Relaxed crystal structures

BPO4 (P1), relaxed in r2SCAN:
{"group": "P1", "cell": {"a": 4.53, "b": 6.153, "c": 7.696, "alpha": 113.65, "beta": 105.71, "gamma": 90}, "sites": [["P", "1a", 0.806, 0.125, 0], ["P", "1a", 0.5052, 0.7924, 0.3338], ["P", "1a", 0.0431, 0.4584, 0.6663], ["B", "1a", 0.306, 0.3751, -0.0001], ["B", "1a", 0.0058, 0.0428, 0.3339], ["B", "1a", 0.5424, 0.7088, 0.6661], ["O", "1a", 0.1028, 0.161, 0.9504], ["O", "1a", 0.5929, 0.3003, 0.9542], ["O", "1a", 0.6695, 0.8629, 0.8782], ["O", "1a", 0.1715, 0.5111, 0.8864], ["O", "1a", 0.8014, 0.8281, 0.2842], ["O", "1a", 0.2913, 0.9676, 0.2872], ["O", "1a", 0.3646, 0.5308, 0.2112], ["O", "1a", 0.8661, 0.1768, 0.2196], ["O", "1a", 0.7009, 0.4943, 0.6156], ["O", "1a", 0.2138, 0.6331, 0.6192], ["O", "1a", 0.071, 0.1967, 0.5456], ["O", "1a", 0.5748, 0.8455, 0.5538]]}
